Relaxed surfaces of AlGe2AsTi4O16 (Pmma)

Miller indices refer to the conventional cell with roughly a = 6.4 Å, b = 5.8 Å, c = 12.8 Å. A slab's termination, or an adsorbate's site, needn't be the most stable one. Unless it was free, the lattice is the bulk crystal's, which may come from another functional.

A (001) slab (2 Al, 2 As, 4 Ge, 32 O and 8 Ti atoms), relaxed in r2SCAN:
48
Lattice="5.7937 0 0 0 6.3883 0 0 0 26.7159" pbc="T T F"
O 0 4.791 7.307
O 2.897 4.791 7.336
Ti 1.439 4.791 8.393
Ti 4.355 4.791 8.393
O 1.463 0.421 8.51
O 4.33 0.421 8.51
O 1.463 2.773 8.51
O 4.33 2.773 8.51
Al 0 1.597 8.748
Ge 2.897 1.597 8.733
O 0 4.791 9.866
O 2.897 4.791 9.928
O 0 1.597 10.613
O 2.897 1.597 10.6
Ge 0 4.791 11.644
As 2.897 4.791 11.662
Ti 1.438 1.597 11.844
Ti 4.356 1.597 11.844
O 1.49 3.578 11.78
O 4.304 3.578 11.78
O 1.49 6.004 11.78
O 4.304 6.004 11.78
O 0 1.597 13.134
O 2.897 1.597 13.16
O 0 4.791 13.582
O 2.897 4.791 13.556
O 1.49 0.384 14.936
O 4.304 0.384 14.936
O 1.49 2.81 14.936
O 4.304 2.81 14.936
Ti 1.438 4.791 14.872
Ti 4.356 4.791 14.872
Ge 0 1.597 15.072
As 2.897 1.597 15.054
O 0 4.791 16.103
O 2.897 4.791 16.115
O 0 1.597 16.85
O 2.897 1.597 16.788
Al 0 4.791 17.967
Ge 2.897 4.791 17.983
O 1.463 3.616 18.206
O 4.33 3.616 18.206
O 1.463 5.967 18.206
O 4.33 5.967 18.206
Ti 1.439 1.597 18.323
Ti 4.355 1.597 18.323
O 0 1.597 19.409
O 2.897 1.597 19.38

A (001) slab (4 Al, 4 As, 8 Ge, 64 O and 16 Ti atoms), relaxed in r2SCAN with the first 52 atoms held:
96
Lattice="5.7937 0 0 0 6.3883 0 0 0 39.4664" pbc="T T F"
O 0 1.597 13.088
O 2.897 1.597 13.13
O 0 4.791 13.627
O 2.897 4.791 13.586
O 1.489 0.392 14.926
O 4.305 0.392 14.926
O 1.489 2.803 14.926
O 4.305 2.803 14.926
Ge 0 1.597 14.96
As 2.897 1.597 14.963
Ti 1.441 4.791 14.961
Ti 4.353 4.791 14.961
O 0 4.791 16.147
O 2.897 4.791 16.141
O 2.897 1.597 16.75
O 0 1.597 16.795
O 1.468 3.572 18.113
O 4.326 3.572 18.113
O 1.468 6.01 18.113
O 4.326 6.01 18.113
Ti 1.432 1.597 18.152
Ti 4.362 1.597 18.152
Al 0 4.791 18.157
Ge 2.897 4.791 18.177
O 0 1.597 19.366
O 2.897 1.597 19.366
O 0 4.791 20.101
O 2.897 4.791 20.101
Al 0 1.597 21.31
Ge 2.897 1.597 21.289
Ti 1.432 4.791 21.314
Ti 4.362 4.791 21.314
O 1.468 0.378 21.354
O 4.326 0.378 21.354
O 1.468 2.816 21.354
O 4.326 2.816 21.354
O 0 4.791 22.671
O 2.897 4.791 22.717
O 0 1.597 23.319
O 2.897 1.597 23.326
Ti 1.441 1.597 24.505
Ti 4.353 1.597 24.505
O 1.489 3.586 24.54
O 4.305 3.586 24.54
Ge 0 4.791 24.506
As 2.897 4.791 24.503
O 1.489 5.997 24.54
O 4.305 5.997 24.54
O 0 1.597 25.839
O 2.897 1.597 25.881
O 2.897 4.791 26.336
O 0 4.791 26.378
O 0 4.791 7.349
O 2.897 4.791 7.378
Ti 1.439 4.791 8.435
Ti 4.355 4.791 8.435
O 1.463 0.423 8.499
O 4.33 0.423 8.499
O 1.463 2.771 8.499
O 4.33 2.771 8.499
Al 0 1.597 8.719
Ge 2.897 1.597 8.703
O 0 4.791 9.912
O 2.897 4.791 9.971
O 0 1.597 10.582
O 2.897 1.597 10.574
Ge 0 4.791 11.706
As 2.897 4.791 11.719
Ti 1.438 1.597 11.797
Ti 4.356 1.597 11.797
O 1.489 3.571 11.803
O 4.305 3.571 11.803
O 1.489 6.011 11.803
O 4.305 6.011 11.803
O 1.489 0.377 27.664
O 4.305 0.377 27.664
As 2.897 1.597 27.747
O 1.489 2.817 27.664
O 4.305 2.817 27.664
Ti 1.438 4.791 27.669
Ti 4.356 4.791 27.669
Ge 0 1.597 27.76
O 0 4.791 28.884
O 2.897 4.791 28.892
O 2.897 1.597 29.496
O 0 1.597 29.554
Al 0 4.791 30.748
Ge 2.897 4.791 30.764
Ti 1.439 1.597 31.031
Ti 4.355 1.597 31.031
O 1.463 3.617 30.968
O 4.33 3.617 30.968
O 1.463 5.965 30.968
O 4.33 5.965 30.968
O 0 1.597 32.117
O 2.897 1.597 32.089
